Relaxed point defects in KNaSn2O3 (P213)

Each is one defect in a periodic cell, named by the atoms that it adds and removes. Nearby atoms may have rearranged, and its site needn't be the most stable one. Unless it was free, the lattice is the bulk crystal's, which may come from another functional.

O in place of one K atom (K7Na8O25Sn16, charge -2, atomic moments summing to 0.7 μB), relaxed in r2SCAN+rVV10:
56
Lattice="8.0083 8.0083 0 8.0083 0 -8.0083 0 8.0083 -8.0083" pbc="T T T"
Sn 8.221 8.171 -15.9
O 7.609 8.473 -13.967
K 14.133 14.009 -13.889
O 8.465 6.021 -12.33
O 11.696 13.98 -12.275
Sn 12.061 11.958 -12.114
Sn 4.056 8.026 -12.035
Sn 8.061 8.027 -12.038
O 10.155 8.318 -11.832
O 14.08 12.207 -11.697
O 6.128 7.635 -11.488
K 10.239 6.099 -10.151
Na 5.941 5.871 -10.096
Na 10.081 9.948 -10.07
K 5.993 10.023 -10.098
O 11.631 11.756 -10.076
K 9.998 14.134 -10.1
O 12.461 7.841 -9.97
O 3.735 8.227 -10.001
K 14.057 10.102 -9.911
O 8.414 2.128 -8.457
O 8.267 10.036 -8.485
O 6.11 12.396 -8.511
Sn 8.234 4.15 -8.153
O 6.125 4.252 -8.233
Sn 8.107 7.995 -8.16
Sn 4.117 11.969 -8.098
Sn 12.078 11.998 -8.07
Sn 8.083 12.07 -8.061
Sn 4.12 8.014 -8.015
O 10.131 7.737 -7.86
Sn 12.188 7.918 -7.919
O 4.514 10.005 -7.727
O 12.292 9.981 -7.708
O 2.161 7.71 -7.525
Na 6.218 9.952 -6.233
Na 6.051 2.13 -6.144
O 8.386 4.431 -6.132
K 6.103 5.941 -6.066
O 7.699 8.123 -6.131
K 9.951 9.902 -6.139
O 7.739 11.675 -6.075
Na 9.865 6.337 -5.791
Na 2.237 6.401 -5.701
O 6.015 3.641 -4.368
Sn 3.975 3.93 -4.194
Sn 8.052 4.008 -4.165
O 4.09 6.015 -4.242
Sn 0.062 4.019 -4.078
Sn 4.168 8.105 -3.993
Sn 7.825 8.087 -4.034
O 9.821 8.228 -4.027
O 7.735 6.03 -3.746
Na 5.86 5.88 -2.293
Na 2.127 1.908 -2.136
O 3.735 3.76 -2.146

O in place of one Na atom (K8Na7O25Sn16, charge -1), loosely relaxed in r2SCAN+rVV10:
56
Lattice="8.0083 8.0083 0 8.0083 0 -8.0083 0 8.0083 -8.0083" pbc="T T T"
Sn 8.134 8.151 -15.931
O 7.668 8.498 -13.957
K 10.034 10.026 -13.986
K 14.137 13.967 -13.984
O 14.035 11.746 -12.281
O 11.832 13.999 -12.32
O 8.253 6.069 -12.223
Sn 11.999 11.954 -12.063
Sn 7.98 8.076 -11.932
O 10.009 8.415 -11.694
K 10.066 6.013 -10.106
O 3.621 8.433 -10.105
K 10.09 14.071 -10.139
O 12.383 7.649 -10.018
K 5.978 10.054 -10.032
O 11.78 11.835 -10.022
K 13.95 10.066 -9.923
Na 10.328 9.875 -9.743
O 8.589 2.099 -8.381
O 8.264 10.035 -8.435
O 6.067 12.264 -8.274
O 4.785 6.312 -8.165
Sn 3.906 8.013 -8.198
Sn 8.138 12.075 -8.173
Sn 8.039 4.111 -8.078
Sn 7.993 7.995 -8.088
Sn 4.086 4.092 -7.995
Sn 12.085 7.825 -7.959
Sn 4.076 11.871 -8.023
O 10.013 7.587 -7.862
O 12.024 9.826 -7.912
O 6.083 3.7 -7.743
O 4.515 9.802 -7.58
O 2.099 7.636 -7.444
K 9.958 9.928 -6.236
Na 6.34 10.25 -6.175
Na 5.935 2.112 -6.115
O 7.594 8.23 -6.054
O 8.235 11.972 -6.12
O 8.461 4.318 -6.047
K 6.071 5.938 -5.957
Na 1.917 5.923 -5.868
Na 9.887 6.224 -5.861
O 3.767 5.901 -4.328
O 9.943 8.113 -4.286
O 5.97 3.726 -4.216
Sn 3.923 3.863 -4.13
Sn 0.026 4.039 -4.061
Sn 8.005 4.055 -4.056
Sn 11.97 8.025 -4.102
Sn 3.981 7.944 -4.005
Sn 7.921 8.124 -4.018
O 7.742 6.087 -3.71
Na 2.009 2.067 -2.223
Na 5.849 5.784 -2.192
O 3.74 3.773 -2.044

O in place of one Na atom (K8Na7O25Sn16, charge -3), loosely relaxed in r2SCAN+rVV10:
56
Lattice="8.0083 8.0083 0 8.0083 0 -8.0083 0 8.0083 -8.0083" pbc="T T T"
K 9.816 9.935 -14.018
K 14.142 13.881 -13.953
O 7.492 8.426 -13.897
O 14.034 11.638 -12.334
O 11.929 13.899 -12.257
O 8.196 6.015 -12.174
Sn 11.989 11.862 -12.131
Sn 11.993 15.944 -11.986
Sn 7.914 8.028 -11.887
O 9.978 8.376 -11.761
K 10.071 6.093 -10.086
O 11.73 11.645 -10.083
K 10.051 14.062 -10.067
O 12.379 7.776 -10.019
O 3.694 8.177 -9.987
K 5.85 10.061 -10.013
K 14.01 10.079 -9.978
Na 10.316 9.621 -9.725
O 8.384 9.966 -8.462
O 8.265 2.08 -8.324
Sn 8.126 11.978 -8.204
O 6.047 12.121 -8.198
Sn 8.077 4.151 -8.125
Sn 7.944 7.91 -8.14
O 5.987 8.436 -8.068
Sn 12.033 11.947 -8.057
Sn 11.993 4.022 -8.001
O 6.053 4.048 -7.909
Sn 12.239 7.832 -7.912
Sn 4.006 7.923 -7.948
Sn 15.86 8.084 -7.936
O 10.246 7.692 -7.835
O 1.739 7.551 -7.669
O 12.246 9.9 -7.748
O 3.764 10.037 -7.715
Na 6.134 9.987 -6.396
Na 6.014 2.204 -6.176
K 9.968 9.808 -6.192
O 8.359 12.005 -6.151
O 8.391 4.369 -6.067
Na 1.864 6.012 -5.96
K 6.018 6.037 -6.042
Na 9.904 6.276 -5.965
O 7.777 8.146 -6.02
O 3.73 5.937 -4.364
O 5.91 3.714 -4.328
O 9.971 7.891 -4.242
Sn 3.86 3.899 -4.135
Sn 7.925 4.098 -4.071
Sn 8.048 11.974 -4.104
Sn 3.974 7.977 -4.041
Sn 7.965 8.108 -3.997
O 7.576 6.09 -3.65
O 3.716 3.884 -2.066
Na 5.86 5.886 -2.062
Na 2.239 1.917 -1.622

O in place of one Na atom (K8Na7O25Sn16, charge -2, atomic moments summing to 0.7 μB), loosely relaxed in r2SCAN+rVV10:
56
Lattice="8.0083 8.0083 0 8.0083 0 -8.0083 0 8.0083 -8.0083" pbc="T T T"
K 9.904 9.985 -14.017
O 7.573 8.459 -13.904
K 14.131 13.944 -13.944
O 14.028 11.638 -12.368
O 8.198 6.043 -12.169
O 11.922 13.939 -12.234
Sn 11.99 11.895 -12.132
Sn 11.971 15.98 -11.958
Sn 7.94 8.061 -11.883
O 9.999 8.39 -11.766
K 10.082 6.077 -10.101
O 11.757 11.676 -10.092
K 10.024 14.043 -10.09
O 12.366 7.776 -10.007
O 3.552 8.241 -9.968
K 14.015 10.069 -9.984
K 5.859 9.986 -9.937
Na 10.265 9.725 -9.753
O 8.207 9.975 -8.412
O 8.375 2.083 -8.337
O 5.956 7.762 -8.263
Sn 8.116 12.017 -8.183
O 6.055 12.248 -8.248
Sn 8.063 4.141 -8.1
Sn 7.992 7.913 -8.109
Sn 12.05 11.993 -8.076
Sn 12.025 4.038 -8.016
Sn 3.945 7.981 -7.969
Sn 7.936 0.098 -7.916
Sn 12.194 7.893 -7.928
O 6.064 3.882 -7.842
O 10.187 7.654 -7.816
O 12.071 9.948 -7.789
O 1.855 7.535 -7.63
O 4.06 10.041 -7.643
Na 6.169 10.04 -6.324
Na 6.009 2.204 -6.171
K 9.923 9.848 -6.179
O 8.4 4.337 -6.055
K 5.998 6.001 -6.051
O 8.319 12.023 -6.134
O 7.679 8.172 -6.05
Na 1.86 6.028 -5.861
Na 9.944 6.213 -5.921
O 5.924 3.692 -4.273
O 3.771 5.94 -4.326
O 9.964 7.913 -4.308
Sn 3.883 3.892 -4.13
Sn 7.938 4.07 -4.056
Sn 8.026 12.005 -4.087
Sn 3.993 7.988 -4.035
Sn 7.958 8.095 -4.022
O 7.611 6.079 -3.68
O 3.718 3.855 -2.062
Na 5.822 5.849 -2.143
Na 2.152 2.031 -1.808

O in place of one Sn atom (K8Na8O25Sn15, charge -2), loosely relaxed in r2SCAN+rVV10:
56
Lattice="8.0083 8.0083 0 8.0083 0 -8.0083 0 8.0083 -8.0083" pbc="T T T"
Sn 8.206 8.171 -15.892
O 7.732 8.518 -13.905
K 10.106 10.103 -13.901
K 14.069 13.913 -13.818
O 14.146 11.597 -12.365
O 11.742 14.202 -12.446
O 8.248 6.07 -12.146
Sn 8.023 8.077 -11.894
Na 12.04 12.131 -11.813
O 10.074 8.316 -11.718
O 9.608 11.484 -11.584
K 10.271 13.951 -10.154
K 10.134 6.056 -10.092
Na 10.16 10.05 -9.956
O 12.442 7.796 -9.945
O 3.865 8.243 -9.92
K 5.99 10.052 -9.936
K 13.938 10.201 -9.947
O 11.776 11.687 -9.712
O 8.271 10.079 -8.381
O 8.636 2.151 -8.297
Sn 8.096 4.15 -8.161
Sn 8.18 12.151 -8.163
O 6.112 12.346 -8.236
Sn 8.071 8.047 -8.026
Sn 4.1 12.001 -7.984
Sn 12.163 7.847 -7.885
Sn 4.132 7.953 -7.93
Sn 4.101 3.901 -7.801
O 10.09 7.695 -7.823
O 6.175 3.819 -7.646
O 4.362 10.002 -7.554
O 12.233 9.834 -7.502
O 2.143 7.691 -7.437
O 8.534 4.582 -6.158
Na 6.29 10.232 -6.176
Na 6.057 2.091 -6.055
K 9.977 9.947 -6.109
O 8.417 12.093 -6.149
K 6.062 6.057 -6.024
O 7.705 8.269 -5.978
Na 10.076 6.293 -5.934
Na 1.949 6.039 -5.776
Sn 8.031 4.31 -4.251
O 6.16 3.635 -4.161
O 3.961 5.953 -4.225
Sn 4.021 3.905 -4.078
Sn 8.066 12.002 -4.084
Sn 3.987 0.097 -3.987
Sn 4.071 8.014 -3.951
Sn 7.915 8.247 -3.908
O 9.927 8.413 -3.931
O 7.705 6.166 -3.61
Na 2.237 1.926 -1.998
O 3.813 3.833 -2.022
Na 5.953 5.967 -2.01

O in place of one Sn atom (K8Na8O25Sn15, charge -4), loosely relaxed in r2SCAN+rVV10:
56
Lattice="8.0083 8.0083 0 8.0083 0 -8.0083 0 8.0083 -8.0083" pbc="T T T"
Sn 8.207 8.103 -15.904
O 7.717 8.461 -13.921
K 10.11 10.103 -13.935
K 14.156 13.914 -13.897
O 14.189 11.583 -12.401
O 12.023 14.391 -12.432
O 8.256 6.066 -12.129
O 10.161 11.972 -12.076
Sn 8.166 11.985 -11.962
Sn 7.937 8.076 -11.887
Sn 11.982 8.061 -11.926
O 9.969 8.436 -11.658
Na 12.272 12.334 -11.715
Na 10.095 10.341 -10.257
K 10.336 14.015 -10.211
K 10.069 6.1 -10.04
K 5.97 10.157 -9.998
K 13.934 10.167 -9.954
O 12.381 7.763 -9.927
O 3.902 8.3 -9.899
O 11.757 11.701 -9.675
O 8.553 2.075 -8.356
O 8.304 10.04 -8.385
O 6.135 12.321 -8.282
Sn 8.206 12.122 -8.199
Sn 8.131 4.11 -8.065
Sn 8.106 8.007 -7.98
Sn 4.114 12.03 -7.957
Sn 4.177 7.966 -7.921
Sn 4.093 3.873 -7.765
O 6.139 3.887 -7.848
Sn 12.175 7.817 -7.845
O 10.108 7.613 -7.676
O 4.374 10.013 -7.548
O 2.174 7.696 -7.445
O 12.291 9.813 -7.434
Na 6.26 10.195 -6.154
O 8.437 12.121 -6.157
K 9.943 9.899 -6.104
Na 6.245 2.343 -6.015
O 8.257 4.174 -6.041
O 7.647 8.296 -5.967
K 6.115 5.913 -5.886
Na 1.919 6.041 -5.789
Na 10.093 5.815 -5.541
O 5.738 3.843 -4.21
O 3.777 6.047 -4.234
Sn 3.759 3.942 -4.103
Sn 0.091 3.978 -4.071
Sn 4.002 0.28 -3.985
Sn 7.902 8.11 -3.883
O 9.913 8.402 -3.874
O 7.863 6.06 -3.72
Na 5.803 5.644 -2.379
Na 2.21 1.944 -1.976
O 3.706 3.894 -1.961

O in place of one Sn atom (K8Na8O25Sn15, charge -3, atomic moments summing to 0.7 μB), loosely relaxed in r2SCAN+rVV10:
56
Lattice="8.0083 8.0083 0 8.0083 0 -8.0083 0 8.0083 -8.0083" pbc="T T T"
Sn 8.222 8.132 -15.908
O 7.719 8.472 -13.925
K 10.109 10.108 -13.932
K 14.129 13.919 -13.869
O 11.909 14.305 -12.458
O 14.186 11.577 -12.396
O 8.241 6.078 -12.114
Sn 12.017 8.041 -11.933
Sn 7.974 8.09 -11.897
O 9.986 11.791 -11.87
Na 12.179 12.244 -11.787
O 10.009 8.395 -11.676
K 10.315 13.982 -10.202
K 10.092 6.081 -10.053
Na 10.123 10.265 -10.148
K 5.98 10.11 -9.959
K 13.939 10.182 -9.95
O 12.399 7.764 -9.929
O 3.892 8.278 -9.918
O 11.805 11.719 -9.698
O 8.317 10.058 -8.387
O 8.609 2.109 -8.327
O 6.13 12.332 -8.255
Sn 8.2 12.139 -8.191
Sn 8.099 4.125 -8.099
Sn 8.103 8.023 -7.994
Sn 4.112 12.012 -7.963
Sn 12.159 7.82 -7.851
Sn 4.165 7.954 -7.935
Sn 4.093 3.885 -7.78
O 6.148 3.8 -7.72
O 10.096 7.593 -7.674
O 4.378 10.002 -7.553
O 12.218 9.815 -7.478
O 2.172 7.688 -7.439
Na 6.263 10.198 -6.164
O 8.442 12.138 -6.164
O 8.39 4.395 -6.086
K 9.949 9.922 -6.093
Na 6.1 2.167 -6.033
O 7.66 8.285 -5.971
K 6.088 5.973 -5.941
Na 1.934 6.051 -5.776
Na 10.036 6.056 -5.711
O 5.929 3.77 -4.231
O 3.848 6.006 -4.23
Sn 3.883 3.932 -4.085
Sn 8.048 4.1 -4.086
Sn 8.094 12.001 -4.086
Sn 3.999 0.197 -3.996
Sn 7.903 8.16 -3.891
O 9.918 8.38 -3.905
O 7.779 6.096 -3.673
Na 5.878 5.831 -2.178
Na 2.225 1.94 -1.994
O 3.768 3.872 -1.987

O in place of one Sn atom (K8Na8O25Sn15, charge +1, atomic moments summing to 0.8 μB), loosely relaxed in r2SCAN+rVV10:
56
Lattice="8.0083 8.0083 0 8.0083 0 -8.0083 0 8.0083 -8.0083" pbc="T T T"
O 7.847 7.716 -14.056
K 10.04 10.048 -13.938
K 13.802 13.685 -13.671
Sn 7.817 7.883 -12.008
Sn 11.905 7.918 -11.99
O 9.846 8.225 -11.785
O 7.609 5.828 -11.646
O 12.24 12.246 -10.815
K 10.243 13.972 -10.268
O 4.347 7.692 -10.155
Na 5.806 5.797 -10.083
K 10.081 6.026 -10.055
O 12.268 7.87 -9.995
K 6.031 10.133 -10.015
K 13.726 10.187 -9.944
Na 10.222 9.62 -9.804
O 11.448 11.622 -9.741
O 8.14 10.073 -8.272
O 6.087 12.347 -8.267
O 5.982 4.324 -8.104
Sn 4.127 7.894 -8.081
Sn 8.025 8.01 -8.146
Sn 4.08 11.968 -8.076
Sn 8.125 12.155 -8.079
Sn 8.031 4.133 -8.023
O 10.057 7.827 -8.034
O 2.079 7.908 -7.985
O 8.057 2.083 -7.937
Sn 12.109 7.808 -7.762
O 4.328 9.933 -7.78
Sn 4.032 3.872 -7.733
O 12.333 9.849 -7.476
Na 6.382 10.13 -6.325
Na 6.289 2.107 -6.167
Na 9.821 6.254 -6.157
K 9.911 9.86 -6.189
O 7.918 7.956 -6.066
O 8.332 4.415 -5.97
K 5.955 6.041 -5.957
Na 1.828 6.267 -6.003
O 8.087 12.048 -6.006
O 11.678 7.36 -5.516
O 3.635 5.91 -4.389
O 5.913 3.753 -4.346
Sn 3.856 3.876 -4.128
Sn 7.956 8.222 -4.094
O 7.179 10.057 -4.097
Sn 0.398 3.9 -4.002
Sn 7.847 4.289 -3.981
Sn 3.841 0.582 -3.944
O 7.451 6.374 -3.552
O 9.799 8.556 -3.45
O 3.698 3.794 -2.072
Na 5.864 6.117 -1.865
Na 2.076 1.926 -1.564
Sn 8.03 8.016 -0.056

K in place of one O atom (K9Na8O23Sn16, charge +1), loosely relaxed in r2SCAN+rVV10:
56
Lattice="8.0083 8.0083 0 8.0083 0 -8.0083 0 8.0083 -8.0083" pbc="T T T"
K 9.95 9.773 -14.076
O 7.728 8.174 -13.979
Na 10.506 12.481 -13.99
K 13.998 13.976 -13.92
O 11.63 13.822 -12.331
O 13.995 11.743 -12.074
Sn 8.003 4.098 -11.993
Sn 11.977 8.008 -11.964
Sn 11.924 15.919 -12.007
Sn 7.892 8.157 -11.913
Sn 11.985 11.777 -11.876
O 9.946 8.309 -11.784
O 7.734 6.121 -11.681
K 10.034 6.129 -10.064
K 5.885 10.091 -10.054
K 10.021 14.106 -10.089
Na 5.975 5.994 -10.028
O 4.268 7.751 -9.996
O 12.326 7.839 -9.932
O 11.622 11.716 -9.9
Na 10.021 9.808 -9.802
K 13.956 10.075 -9.828
O 6.025 12.485 -8.428
O 8.227 2.066 -8.267
O 8.034 10.235 -8.34
O 6.064 4.35 -8.242
Sn 8.093 4.108 -8.102
O 9.919 8.127 -8.086
Sn 8.054 12.263 -8.132
Sn 8.015 0.019 -8.007
Sn 7.829 8.248 -7.953
Sn 4.057 3.987 -7.916
Sn 4.102 7.903 -7.936
Sn 11.985 7.967 -7.902
O 2.039 7.729 -7.821
O 4.304 9.967 -7.735
O 12.347 9.974 -7.576
Na 6.21 2.119 -6.093
K 9.907 10.117 -6.12
Na 6.045 10.347 -6.097
O 8.315 4.146 -6.006
K 5.999 5.967 -5.963
O 8.154 12.264 -6.05
Na 1.819 6.183 -5.87
K 9.552 6.711 -5.876
O 5.92 3.741 -4.295
O 3.741 5.978 -4.285
Sn 3.864 3.923 -4.189
Sn 7.89 4.152 -3.958
Sn 7.786 8.335 -3.94
O 7.676 6.236 -3.841
O 9.892 8.377 -3.804
O 3.599 3.687 -2.155
Na 5.927 6.102 -2.126
Na 2.045 1.87 -1.926
Sn 4.08 3.951 -0.214

K in place of one O atom (K9Na8O23Sn16, charge +3), loosely relaxed in r2SCAN+rVV10:
56
Lattice="8.0083 8.0083 0 8.0083 0 -8.0083 0 8.0083 -8.0083" pbc="T T T"
Sn 8.143 8.119 -15.905
K 10.013 9.963 -14.05
O 7.641 8.33 -13.919
K 14.053 14.036 -13.926
O 11.57 13.977 -12.377
Sn 11.886 11.927 -12.052
O 13.927 11.914 -12.124
Sn 15.969 12.05 -12.026
Sn 8.022 8.109 -11.894
O 7.869 6.086 -11.766
O 10.034 8.365 -11.747
Na 5.819 5.756 -10.207
K 10.144 5.993 -10.173
K 5.864 10.071 -10.085
O 4.352 7.681 -9.964
O 12.415 7.783 -9.998
O 11.72 11.877 -10.006
K 10.126 14.013 -9.955
Na 10.239 9.998 -9.934
K 13.863 10.224 -9.873
Sn 8.007 8.13 -8.653
O 8.201 10.109 -8.376
O 8.299 2.119 -8.269
Sn 4.055 11.874 -8.183
O 6.039 12.272 -8.242
Sn 8.08 4.17 -8.061
O 6.036 4.277 -8.11
Sn 8.073 12.189 -8.143
Sn 4.001 4.007 -7.954
O 9.914 7.763 -8.007
Sn 12.035 7.92 -7.988
Sn 4.151 7.867 -7.907
O 4.286 9.906 -7.77
O 12.148 9.96 -7.735
O 2.095 7.671 -7.64
Na 10.574 5.401 -6.342
Na 6.085 10.598 -6.26
Na 6.019 2.084 -6.146
K 9.885 9.998 -6.144
O 8.156 12.095 -6.076
O 8.425 4.439 -5.994
K 5.981 5.912 -5.913
Na 1.936 6.023 -5.898
K 8.828 7.099 -5.64
O 5.952 3.68 -4.336
Sn 3.89 3.858 -4.251
O 3.809 5.928 -4.308
Sn 7.954 4.028 -3.999
Sn 4.035 7.977 -4.017
Sn 11.79 7.987 -3.899
O 7.604 6.065 -3.504
O 9.737 8.322 -3.447
Sn 7.755 8.017 -2.958
Na 5.57 5.642 -2.272
O 3.752 3.765 -2.185
Na 2.062 2.087 -1.913

K in place of one O atom (K9Na8O23Sn16, charge +2, atomic moments summing to 0.5 μB), loosely relaxed in r2SCAN+rVV10:
56
Lattice="8.0083 8.0083 0 8.0083 0 -8.0083 0 8.0083 -8.0083" pbc="T T T"
K 9.978 9.966 -14.078
O 7.629 8.266 -14.034
K 14.06 13.993 -13.954
O 11.533 13.996 -12.407
Sn 11.862 11.942 -12.064
O 13.907 11.92 -12.113
Sn 15.959 12.034 -12.028
O 7.912 6.073 -11.866
Sn 7.937 8.124 -11.939
O 9.977 8.346 -11.832
Na 5.917 5.826 -10.185
K 10.096 6.06 -10.154
K 5.925 10.035 -10.074
O 4.366 7.648 -9.967
O 12.344 7.838 -10.009
Na 10.18 9.939 -9.979
O 11.673 11.847 -10.015
K 10.116 14.014 -9.955
K 13.831 10.241 -9.879
O 8.342 10.153 -8.486
Sn 8.016 8.127 -8.37
O 8.271 2.127 -8.295
O 6.08 12.243 -8.311
Sn 4.104 11.855 -8.19
Sn 8.066 4.178 -8.072
O 6.024 4.316 -8.143
Sn 8.118 12.179 -8.138
Sn 3.986 4.011 -7.96
Sn 12.08 7.931 -7.969
Sn 0.132 8.105 -7.975
Sn 4.147 7.837 -7.906
O 10.003 7.684 -7.836
O 4.297 9.883 -7.786
O 2.09 7.683 -7.66
O 12.184 9.973 -7.694
Na 10.581 5.444 -6.456
Na 6.107 10.456 -6.236
Na 6.048 2.061 -6.129
K 9.888 9.973 -6.131
O 8.13 12.024 -6.072
O 8.412 4.423 -6.002
K 6.004 5.958 -5.913
Na 1.826 6.133 -5.801
K 8.95 7.025 -5.492
O 5.945 3.697 -4.341
Sn 3.884 3.88 -4.25
O 3.805 5.948 -4.298
Sn 7.943 4.045 -3.99
Sn 3.993 8.004 -4.037
Sn 11.795 8 -3.883
O 7.579 6.081 -3.471
O 9.749 8.341 -3.373
Sn 7.73 8.062 -2.974
Na 5.558 5.673 -2.267
O 3.751 3.771 -2.185
Na 2.059 2.117 -1.891

K in place of one Sn atom (K9Na8O24Sn15, charge -1), loosely relaxed in r2SCAN+rVV10:
56
Lattice="8.0083 8.0083 0 8.0083 0 -8.0083 0 8.0083 -8.0083" pbc="T T T"
K 9.906 9.901 -14.131
O 7.708 8.242 -13.972
K 14.034 13.87 -13.861
O 11.671 14.17 -12.482
O 14.169 11.585 -12.315
K 11.65 11.659 -12.335
Sn 11.992 7.985 -11.977
Sn 7.911 8.118 -11.901
O 9.977 8.389 -11.764
O 7.793 6.084 -11.716
Na 5.648 5.629 -10.378
K 10.161 14.034 -10.157
K 10.073 6.08 -10.078
O 4.334 7.76 -9.961
O 12.347 7.777 -9.959
K 13.866 10.166 -9.99
K 5.93 10.069 -9.946
O 11.547 11.693 -9.812
Na 10.148 9.825 -9.735
O 8.247 2.052 -8.319
O 6.067 4.312 -8.257
O 8.194 10.073 -8.277
O 6.06 12.337 -8.254
Sn 8.096 4.118 -8.121
Sn 8.123 12.15 -8.147
Sn 0.018 8.023 -8.008
Sn 8.031 8.032 -7.996
Sn 4.055 11.982 -8.01
Sn 4.036 3.935 -7.905
Sn 4.114 7.878 -7.925
Sn 12.149 7.864 -7.887
O 2.05 7.715 -7.783
O 10.073 7.774 -7.833
O 4.264 9.95 -7.65
O 12.328 9.887 -7.574
Na 6.26 10.141 -6.165
O 8.374 4.243 -6.05
K 9.952 9.948 -6.066
O 8.438 12.299 -6.121
Na 6.108 2.07 -6.036
K 6.076 5.938 -5.94
Na 1.942 6.105 -5.935
Na 9.831 6.259 -5.896
O 7.748 8.2 -5.946
O 3.765 5.965 -4.273
O 5.972 3.725 -4.217
Sn 3.893 3.892 -4.102
Sn 0.072 4.031 -4.07
Sn 3.937 0.062 -3.996
Sn 7.991 4.059 -4.019
Sn 7.889 8.148 -3.862
O 7.76 6.082 -3.684
O 9.909 8.441 -3.691
Na 5.894 5.899 -2.108
O 3.708 3.8 -2.02
Na 2.083 1.953 -1.9

Na in place of one O atom (K8Na9O23Sn16, charge +1), loosely relaxed in r2SCAN+rVV10:
56
Lattice="8.0083 8.0083 0 8.0083 0 -8.0083 0 8.0083 -8.0083" pbc="T T T"
O 7.775 8.206 -13.964
K 9.954 9.896 -14.043
K 14.122 13.966 -13.983
O 14.008 11.524 -12.483
O 11.877 13.942 -12.31
Sn 11.954 11.901 -12.138
Sn 12.041 16.001 -12.045
Sn 7.846 8.066 -11.895
Sn 11.852 7.766 -11.845
O 7.661 6.012 -11.701
O 9.883 8.226 -11.606
K 10.153 14.154 -10.176
O 11.754 11.715 -10.1
Na 5.965 6.005 -10.011
K 9.99 5.98 -9.963
O 4.293 7.878 -9.984
K 13.995 9.981 -9.963
O 12.313 7.606 -9.865
K 6.037 10.046 -9.931
Na 10.134 9.813 -9.828
O 8.253 1.998 -8.321
O 6.092 4.258 -8.274
Sn 8.291 12.213 -8.256
O 6.191 12.354 -8.334
O 8.287 10.119 -8.204
Sn 8.137 4.052 -8.107
Sn 12.084 11.943 -8.08
Sn 0.099 7.988 -7.977
Sn 4.135 11.966 -8.041
Sn 4.187 7.902 -7.928
O 2.139 7.747 -7.77
Sn 12.122 7.855 -7.819
Sn 8.033 8.039 -7.771
O 10.07 7.687 -7.681
O 12.286 9.917 -7.727
O 4.515 9.962 -7.508
Na 6.643 10.808 -6.681
O 8.367 12.313 -6.154
Na 6.176 2.084 -6.13
K 10.058 10.016 -6.106
O 8.327 4.151 -6.044
Na 1.965 6.059 -5.963
K 6.002 5.798 -5.934
Na 10.014 5.986 -5.912
Na 5.365 9.489 -5.401
O 5.978 3.677 -4.219
O 3.614 5.78 -4.246
Sn 7.957 8.108 -4.202
Sn 8.002 12.031 -4.089
Sn 3.922 3.747 -4.039
Sn 7.997 4.026 -4.014
O 9.99 8.279 -3.903
O 7.802 6.076 -3.793
Na 6.063 5.995 -2.074
Na 2.046 1.804 -1.977
O 3.684 3.578 -1.992

Na in place of one O atom (K8Na9O23Sn16, charge +3), loosely relaxed in r2SCAN+rVV10:
56
Lattice="8.0083 8.0083 0 8.0083 0 -8.0083 0 8.0083 -8.0083" pbc="T T T"
Sn 8.121 8.142 -15.968
K 9.997 9.975 -14.08
O 7.635 8.314 -13.979
K 14.065 14.013 -13.972
O 11.428 14.006 -12.483
Sn 11.829 11.977 -12.074
O 13.875 11.987 -12.093
Sn 11.994 8.004 -11.996
Sn 15.927 12.042 -12.018
Sn 7.968 8.105 -11.928
O 7.898 6.075 -11.805
O 9.983 8.377 -11.75
Na 5.805 5.741 -10.193
K 10.127 5.991 -10.172
K 5.922 10.045 -10.08
O 4.306 7.682 -10.004
O 12.272 7.812 -9.95
Na 10.198 10.066 -9.978
O 11.701 11.958 -10.014
K 10.074 14.062 -9.961
K 13.802 10.224 -9.868
Sn 8.067 8.034 -8.391
O 8.284 2.149 -8.282
O 8.271 10.026 -8.348
O 6.085 12.268 -8.338
Sn 4.103 11.864 -8.211
Sn 8.041 4.195 -8.073
Sn 8.11 12.118 -8.125
O 5.998 4.233 -8.048
Sn 3.945 4.048 -7.943
Sn 4.138 7.866 -7.941
Sn 12.031 7.959 -7.917
O 4.323 9.901 -7.764
O 2.083 7.708 -7.693
O 12.036 9.994 -7.748
O 9.895 7.576 -7.584
Na 10.518 5.508 -6.605
Na 6.019 2.124 -6.192
Na 6.033 10.55 -6.18
O 8.082 12.033 -6.066
O 8.461 4.534 -6.015
K 9.834 9.933 -6.037
K 6.036 5.999 -5.914
Na 1.909 6.08 -5.88
Na 9.227 6.715 -5.189
O 5.967 3.713 -4.366
Sn 3.909 3.885 -4.265
O 3.814 5.956 -4.293
Sn 7.956 4.068 -4.036
Sn 11.827 7.991 -3.957
O 7.65 6.144 -3.609
O 9.738 8.341 -3.615
Sn 7.749 8.124 -3.159
Na 5.615 5.716 -2.258
O 3.745 3.729 -2.205
Na 2.069 2.071 -1.93
